Relaxed structures from a DFT study of these cases:
- Ge in place of one Al atom in the top plane of the Al/Ir-terminated IrAl(110) surface
- Ge in place of one Al atom 2.2 Å below the Al/Ir-terminated IrAl(110) surface
- Ge in place of one Al atom 4.4 Å below the Al/Ir-terminated IrAl(110) surface

They can include metastable forms, forms that only their symmetry keeps from distorting, and reference structures, such as a clean host or a free molecule. Many lattices were held, and may come from another functional. Learned potentials proposed many of the starting structures, and made any amorphous part.

A slab (23 Al, 1 Ge and 24 Ir atoms), relaxed in rev-vdW-DF2 with the first 16 atoms held:
48
Lattice="7.3646 0 0 -2.4549 6.9434 0 0 0 24.1" pbc="T T F"
Al 3.682 0 5.5
Ir 6.137 0.868 5.5
Al 1.227 1.736 5.5
Ir 3.682 2.604 5.5
Al -1.227 3.472 5.5
Ir 1.227 4.34 5.5
Al 3.682 5.207 5.5
Ir -1.227 6.075 5.5
Al 0 0 7.626
Ir 2.455 0.868 7.626
Al 4.91 1.736 7.626
Ir 0 2.604 7.626
Al 2.455 3.472 7.626
Ir 4.91 4.34 7.626
Al 0 5.207 7.626
Ir 2.455 6.075 7.626
Al 3.684 0.002 9.736
Al 1.229 1.737 9.737
Al -1.226 3.474 9.736
Al 3.684 5.21 9.738
Ir 6.137 0.871 9.751
Ir 3.684 2.606 9.753
Ir 1.229 4.342 9.753
Ir -1.224 6.076 9.751
Al 0.002 0.002 11.884
Ir 2.456 0.865 11.855
Al 4.909 1.739 11.899
Ir -0.002 2.603 11.855
Al 2.456 3.474 11.888
Ir 4.915 4.344 11.855
Al 0.003 5.207 11.898
Ir 2.458 6.081 11.856
Ir 3.683 2.603 13.939
Ir 1.226 4.341 13.939
Ir 6.144 0.864 13.955
Al 1.232 1.742 14.016
Al 3.679 5.202 14.015
Ir -1.233 6.08 13.955
Al 3.682 0.001 14.055
Al -1.227 3.472 14.055
Ir 2.44 0.916 16.037
Ir 0.049 2.607 16.036
Ir 4.858 4.334 16.035
Ir 2.466 6.024 16.035
Al 4.956 1.7 16.241
Al -0.05 5.24 16.242
Al 4.908 6.942 16.279
Ge 2.453 3.47 16.546

A slab (23 Al, 1 Ge and 24 Ir atoms), relaxed in rev-vdW-DF2 with the first 16 atoms held:
48
Lattice="7.3646 0 0 -2.4549 6.9434 0 0 0 24.1" pbc="T T F"
Al 3.682 0 5.5
Ir 6.137 0.868 5.5
Al 1.227 1.736 5.5
Ir 3.682 2.604 5.5
Al -1.227 3.472 5.5
Ir 1.227 4.34 5.5
Al 3.682 5.207 5.5
Ir -1.227 6.075 5.5
Al 0 0 7.626
Ir 2.455 0.868 7.626
Al 4.91 1.736 7.626
Ir 0 2.604 7.626
Al 2.455 3.472 7.626
Ir 4.91 4.34 7.626
Al 0 5.207 7.626
Ir 2.455 6.075 7.626
Al 3.683 0.001 9.734
Al 1.227 1.738 9.741
Al -1.226 3.473 9.736
Al 3.686 5.207 9.74
Ir 6.14 0.868 9.754
Ir 3.682 2.606 9.754
Ir 1.231 4.34 9.754
Ir -1.228 6.078 9.754
Al 0.003 0.003 11.894
Ir 2.456 0.873 11.864
Al 4.901 1.722 11.872
Ir -0.003 2.611 11.866
Al 2.458 3.474 11.894
Ir 4.919 4.338 11.866
Al 0.014 5.227 11.872
Ir 2.46 6.077 11.864
Ir 6.144 0.886 13.941
Ir 3.699 2.615 13.941
Ir 1.22 4.338 13.94
Ir -1.225 6.066 13.94
Al 3.686 0.004 14.061
Al 1.262 1.719 14.053
Ge -1.223 3.476 14.082
Al 3.656 5.233 14.052
Ir 0.008 2.608 16.035
Ir 4.913 4.348 16.035
Ir 2.465 0.872 16.053
Ir 2.458 6.085 16.052
Al 0.007 0.006 16.311
Al 2.461 3.478 16.311
Al 4.903 1.724 16.38
Al 0.018 5.231 16.379

A slab (23 Al, 1 Ge and 24 Ir atoms), relaxed in rev-vdW-DF2 with the first 16 atoms held:
48
Lattice="7.3646 0 0 -2.4549 6.9434 0 0 0 24.1" pbc="T T F"
Al 3.682 0 5.5
Ir 6.137 0.868 5.5
Al 1.227 1.736 5.5
Ir 3.682 2.604 5.5
Al -1.227 3.472 5.5
Ir 1.227 4.34 5.5
Al 3.682 5.207 5.5
Ir -1.227 6.075 5.5
Al 0 0 7.626
Ir 2.455 0.868 7.626
Al 4.91 1.736 7.626
Ir 0 2.604 7.626
Al 2.455 3.472 7.626
Ir 4.91 4.34 7.626
Al 0 5.207 7.626
Ir 2.455 6.075 7.626
Al 3.682 0 9.737
Al 1.24 1.754 9.717
Al -1.227 3.472 9.737
Al 3.67 5.19 9.716
Ir 6.144 0.864 9.772
Ir 3.686 2.602 9.761
Ir 1.224 4.342 9.761
Ir -1.234 6.081 9.772
Ge 0.001 0.001 11.91
Ir 2.447 0.866 11.863
Al 4.884 1.756 11.902
Ir 0.002 2.596 11.863
Al 2.456 3.473 11.908
Ir 4.91 4.351 11.863
Al 0.029 5.19 11.902
Ir 2.465 6.08 11.863
Ir 6.145 0.866 13.935
Ir -1.231 6.082 13.936
Ir 3.689 2.603 13.96
Ir 1.226 4.345 13.96
Al 3.684 0.002 14.066
Al 1.244 1.758 14.09
Al -1.225 3.474 14.066
Al 3.67 5.189 14.091
Ir 2.459 0.864 16.057
Ir -0.004 2.606 16.057
Ir 4.921 4.345 16.057
Ir 2.457 6.087 16.058
Al 0.003 0.004 16.329
Al 4.909 1.742 16.33
Al 2.458 3.475 16.333
Al 0.007 5.208 16.33
